Relaxed surfaces of RbCsTlAsTe3 (P213)

Miller indices refer to the conventional cell with roughly a = 10.5 Å. A slab's termination, or an adsorbate's site, needn't be the most stable one. Unless it was free, the lattice is the bulk crystal's, which may come from another functional.

A (100) slab (4 As, 4 Cs, 4 Rb, 12 Te and 4 Tl atoms), relaxed in r2SCAN+rVV10:
28
Lattice="10.4424 0 0 0 10.4424 0 0 0 25.8277" pbc="T T F"
Te 3.04 6.724 7.962
Rb 4.651 9.983 8.199
Tl 6.11 6.162 8.738
Te 5.59 3.075 9.177
Cs 1.803 3.432 9.539
Te 1.496 10.015 9.861
As 7.956 2.442 10.172
As 2.492 7.638 10.334
Te 8.944 4.782 10.742
Cs 8.662 8.453 10.931
Te 4.9 8.112 11.382
Tl 4.238 0.91 11.899
Te 7.449 1.342 12.509
Rb 5.759 4.602 12.538
Rb 0.538 0.619 13.29
Te 2.228 3.879 13.318
Tl 9.46 4.311 13.929
Te 10.121 7.552 14.445
Cs 3.441 7.21 14.897
Te 3.722 0.439 15.086
As 7.713 8.026 15.494
As 2.735 2.779 15.655
Te 6.717 5.649 15.967
Cs 7.024 1.789 16.289
Te 0.369 2.146 16.651
Tl 0.889 9.502 17.09
Rb 9.872 5.681 17.628
Te 8.261 8.94 17.866

A (110) slab (8 As, 8 Cs, 8 Rb, 24 Te and 8 Tl atoms), relaxed in r2SCAN+rVV10:
56
Lattice="10.4424 0 0 0 14.7678 0 0 0 29.9606" pbc="T T F"
Te 6.598 2.029 8.347
Cs 3.248 3.682 8.478
Te 9.993 4.309 8.492
Te 5.64 12.267 8.915
As 7.977 11.153 9.156
Cs 1.937 12.012 9.2
Tl 4.366 8.931 9.422
Rb 9.746 0.875 9.524
As 7.656 4.057 9.623
Te 7.367 8.784 10.127
Rb 0.402 7.381 10.208
Te 2.887 0.594 10.744
Tl 6.128 0.08 10.814
Te 3.898 6.157 11.215
Te 9.15 12.394 11.175
Tl 0.928 3.723 11.781
Te 8.239 3.067 12.023
Te 2.369 9.845 12.221
Rb 5.879 11.264 12.433
Rb 4.629 2.925 13.071
Cs 7.23 6.51 13.131
Tl 9.555 9.76 13.066
As 2.35 14.454 13.183
As 2.938 7.479 13.266
Te 0.601 6.389 13.738
Cs 8.398 0.018 14.112
Te 4.703 14.18 14.308
Te 1.378 1.75 14.457
Te 6.599 9.326 15.504
Te 9.925 11.664 15.652
Cs 3.177 11.058 15.848
Te 5.822 4.687 16.223
As 8.159 3.596 16.694
Cs 2.008 4.566 16.829
As 7.571 11.39 16.778
Tl 4.333 1.316 16.894
Rb 9.85 8.151 16.889
Rb 0.658 14.58 17.528
Te 7.59 1.231 17.74
Te 3.018 8.009 17.938
Tl 6.149 7.352 18.179
Te 9.119 4.919 18.746
Te 3.929 13.45 18.785
Tl 0.907 10.996 19.147
Te 8.108 10.481 19.217
Te 2.146 2.292 19.834
Rb 5.624 3.695 19.752
As 2.434 7.019 20.337
Rb 4.524 10.201 20.437
Tl 9.587 2.145 20.538
Cs 7.158 13.831 20.76
As 2.756 14.691 20.804
Te 0.419 13.577 21.046
Te 4.772 6.767 21.469
Cs 8.469 7.394 21.483
Te 1.376 9.047 21.614

A (210) slab (12 As, 12 Cs, 12 Rb, 36 Te and 12 Tl atoms), relaxed in r2SCAN+rVV10 with the first 48 atoms held:
84
Lattice="10.4424 0 0 0 23.3499 0 0 0 32.8764" pbc="T T F"
Tl 4.286 5.924 12.86
Rb 0.566 4.417 13.201
As 8.075 8.281 13.283
Te 8.174 23.189 13.342
Te 7.49 5.721 13.432
Te 5.719 9.448 13.354
Tl 0.935 0.418 13.522
As 2.368 19.521 13.501
Te 3.866 2.863 13.901
Cs 2.013 8.975 13.877
Te 6.577 13.926 14.207
Cs 8.43 19.58 14.411
Te 4.724 18.878 14.477
Rb 4.655 22.591 14.524
Rb 9.876 12.434 15.03
Cs 3.208 15.445 15.142
Te 9.945 16.147 15.077
Te 1.356 21.099 15.346
Cs 7.234 2.7 15.677
Te 9.087 8.812 15.652
Tl 6.156 11.257 16.031
Te 2.268 5.954 16.122
As 7.589 15.503 16.053
Te 0.497 2.227 16.2
Te 2.953 11.836 16.212
As 2.854 3.394 16.27
Rb 5.787 7.258 16.353
Tl 9.507 5.751 16.694
Tl 4.286 19.934 17.53
Rb 0.566 18.427 17.871
Te 5.719 0.108 18.024
Te 8.174 13.849 18.012
As 8.075 22.291 17.953
Te 7.49 19.731 18.102
As 2.368 10.182 18.171
Tl 0.935 14.428 18.192
Cs 2.013 22.984 18.547
Te 3.866 16.873 18.571
Te 6.577 4.586 18.877
Te 4.724 9.538 19.147
Cs 8.43 10.24 19.081
Rb 4.655 13.251 19.194
Rb 9.876 3.094 19.7
Te 9.945 6.807 19.747
Cs 3.208 6.105 19.812
Te 1.356 11.759 20.016
Cs 7.234 16.71 20.347
Te 9.087 22.821 20.322
Tl 4.419 15.254 8.349
Rb 0.591 13.632 8.601
As 8.102 17.597 8.657
Te 5.797 18.767 8.733
Te 7.504 15.026 8.907
Cs 2.111 18.405 9.023
Te 3.873 12.204 9.145
Te 6.68 23.291 9.52
Cs 3.36 1.446 10.422
Rb 9.822 21.85 10.35
Te 10.082 2.101 10.497
Te 9.264 18.218 10.945
Cs 7.224 11.89 10.995
Te 2.432 15.448 11.276
Tl 6.21 20.684 11.314
As 7.689 1.52 11.357
As 2.972 12.841 11.504
Te 2.945 21.172 11.511
Te 0.616 11.701 11.594
Rb 5.981 16.72 11.804
Tl 9.648 15.11 11.983
Tl 6.164 1.924 20.747
As 7.654 6.083 20.745
Te 0.416 16.328 20.835
Te 2.184 19.986 20.795
As 2.768 17.416 20.915
Te 2.923 2.611 20.958
Rb 5.667 21.33 20.997
Tl 9.618 19.641 21.301
Te 8.297 4.37 22.686
Tl 0.975 4.881 22.864
As 2.508 0.892 22.952
Te 4.891 0.257 23.771
Cs 8.718 0.782 23.822
Rb 4.788 3.823 23.951
Te 1.549 2.439 24.835

A (201) slab (12 As, 12 Cs, 12 Rb, 36 Te and 12 Tl atoms), relaxed in r2SCAN+rVV10 with the first 48 atoms held:
84
Lattice="10.4424 0 0 0 23.3499 0 0 0 32.941" pbc="T T F"
Tl 4.286 19.934 12.55
Te 0.497 9.64 12.77
Te 9.945 15.433 12.86
Te 9.087 0.57 13.052
Te 7.49 20.115 13.129
Rb 4.655 6.246 13.221
Cs 3.208 14.91 13.333
Te 6.577 13.134 13.496
Rb 0.566 18.933 13.727
As 7.589 15.503 14.027
As 2.368 3.177 14.244
Rb 5.787 23.097 14.544
Te 1.356 5.546 14.775
Cs 8.43 3.77 14.938
Rb 9.876 12.434 15.05
Te 2.268 21.915 15.142
Te 3.866 18.11 15.219
Te 4.724 3.247 15.411
Te 5.719 9.04 15.501
Tl 9.507 22.096 15.721
As 8.075 8.064 16.145
Cs 2.013 8.975 16.203
Te 2.953 12.665 16.354
Tl 0.935 15.927 16.384
Tl 6.156 12.093 16.557
Te 8.174 15.355 16.587
Cs 7.234 19.045 16.738
As 2.854 19.956 16.796
Tl 4.286 5.924 17.22
Te 0.497 18.98 17.44
Te 9.945 1.423 17.53
Te 9.087 9.91 17.722
Te 7.49 6.105 17.799
Rb 4.655 15.586 17.891
Cs 3.208 0.9 18.003
Te 6.577 22.474 18.166
Rb 0.566 4.923 18.397
As 7.589 1.493 18.697
As 2.368 12.517 18.914
Rb 5.787 9.087 19.214
Te 1.356 14.886 19.445
Cs 8.43 13.11 19.608
Rb 9.876 21.774 19.72
Te 2.268 7.905 19.812
Te 3.866 4.1 19.889
Te 4.724 12.587 20.081
Te 5.719 18.38 20.171
Tl 9.507 8.086 20.391
Te 9.946 6.27 8.369
Cs 3.288 5.618 8.624
Te 6.623 3.904 8.92
Rb 0.695 9.678 9.051
As 7.602 6.256 9.523
Rb 9.765 3.267 10.452
Te 3.836 8.77 10.535
Te 2.307 12.595 10.462
Te 5.601 22.999 10.946
Tl 9.68 12.743 11.224
As 7.978 22.102 11.483
Cs 1.942 23.01 11.494
Tl 0.924 6.617 11.645
Te 2.918 3.302 11.652
Tl 6.127 2.759 11.866
Cs 7.155 9.761 11.937
Te 8.184 6.109 12.108
As 2.866 10.627 12.094
As 8.087 17.393 20.847
Te 2.963 21.911 20.833
Cs 1.934 18.259 21.004
Tl 0.906 1.911 21.074
Te 8.139 1.368 21.289
Tl 6.146 21.403 21.295
Cs 7.163 5.01 21.447
As 2.757 5.918 21.458
Tl 4.458 15.277 21.717
Te 0.38 5.021 21.995
Te 9.057 19.25 22.406
Rb 4.544 1.403 22.489
Te 7.528 15.425 22.479
As 2.38 21.764 23.418
Rb 5.916 18.342 23.89
Te 1.402 0.766 24.021
Cs 8.51 22.402 24.317
Te 4.725 21.75 24.572

A (310) slab (16 As, 16 Cs, 16 Rb, 48 Te and 16 Tl atoms), relaxed in r2SCAN+rVV10 with the first 75 atoms held:
112
Lattice="10.4424 0 0 0 33.0218 0 0 0 34.1962" pbc="T T F"
Te 2.953 29.676 12.344
Te 5.719 17.81 12.48
As 7.589 0.307 12.706
Cs 2.013 17.267 12.93
Cs 7.234 10.801 13.825
Te 6.577 22.122 13.958
As 2.368 27.761 14.049
Te 0.497 10.259 14.275
Te 8.174 31.414 14.411
As 2.854 11.404 14.51
Rb 9.876 20.529 14.561
Te 2.268 13.959 14.725
Te 9.087 16.855 14.665
Tl 0.935 31.962 14.671
Tl 4.286 4.485 14.794
Rb 0.566 2.944 14.919
Te 4.724 26.986 14.924
Cs 8.43 27.69 14.959
Rb 5.787 15.218 15.138
Cs 3.208 23.493 15.098
Te 9.945 24.198 15.133
Te 7.49 4.203 15.332
Tl 9.507 13.677 15.263
Te 3.866 1.307 15.392
Tl 6.156 19.222 15.386
As 8.075 6.758 15.547
Rb 4.655 30.655 15.496
Te 2.953 19.77 15.646
Te 5.719 7.903 15.782
As 7.589 23.423 16.008
Te 1.356 29.061 16.1
Cs 2.013 7.361 16.232
Cs 7.234 0.895 17.127
Te 6.577 12.216 17.26
As 2.368 17.855 17.352
Te 0.497 0.352 17.578
Te 8.174 21.507 17.713
As 2.854 1.497 17.813
Rb 9.876 10.622 17.863
Te 2.268 4.053 18.028
Te 9.087 6.948 17.967
Tl 0.935 22.055 17.974
Tl 4.286 27.6 18.097
Te 4.724 17.08 18.227
Rb 0.566 26.059 18.221
Cs 8.43 17.784 18.261
Rb 5.787 5.311 18.44
Cs 3.208 13.587 18.4
Te 9.945 14.291 18.435
Tl 9.507 3.771 18.565
Te 7.49 27.318 18.634
Tl 6.156 9.315 18.688
Te 3.866 24.423 18.694
Rb 4.655 20.748 18.798
As 8.075 29.873 18.849
Te 2.953 9.863 18.949
Te 5.719 31.018 19.084
As 7.589 13.516 19.31
Te 1.356 19.155 19.402
Cs 2.013 30.476 19.534
Cs 7.234 24.01 20.429
Te 6.577 2.309 20.562
As 2.368 7.948 20.654
Te 0.497 23.468 20.88
Te 8.174 11.601 21.015
As 2.854 24.613 21.115
Rb 9.876 0.716 21.165
Tl 0.935 12.149 21.276
Te 2.268 27.168 21.33
Te 9.087 30.063 21.269
Te 4.724 7.173 21.529
Cs 8.43 7.877 21.564
Cs 3.208 3.68 21.702
Te 9.945 4.385 21.737
Rb 5.787 28.426 21.743
Rb 0.587 22.652 8.371
Tl 4.413 24.28 8.351
Te 3.866 21.151 8.696
Te 7.5 23.971 8.865
As 8.098 26.55 8.983
Te 5.793 27.698 9.227
Cs 2.111 27.304 9.472
Cs 7.214 20.563 10.492
Te 6.604 32.024 10.656
Te 0.609 20.309 11.051
As 2.967 21.442 11.123
Rb 9.79 30.534 11.248
Te 2.432 24.058 11.275
Te 9.262 26.846 11.334
Cs 3.28 0.398 11.743
Rb 0.543 12.718 11.704
Tl 4.304 14.299 11.685
Te 9.973 1.059 11.931
Tl 9.645 23.613 11.925
Te 7.426 14.104 12.016
Rb 5.982 25.223 11.975
Te 3.839 11.194 12.097
Tl 6.205 29.193 12.062
As 8.044 16.664 12.264
Tl 9.724 26.716 21.804
Tl 6.167 32.413 22.026
Rb 4.677 10.683 22.119
Te 2.927 0.062 22.336
As 7.654 3.523 22.623
Te 1.376 9.286 22.67
As 2.515 31.09 24.054
Te 8.308 1.56 24.305
Tl 0.992 2.024 24.55
Te 4.898 30.336 24.765
Cs 8.726 30.868 24.913
Rb 4.803 0.816 25.464
Te 1.563 32.348 26.146
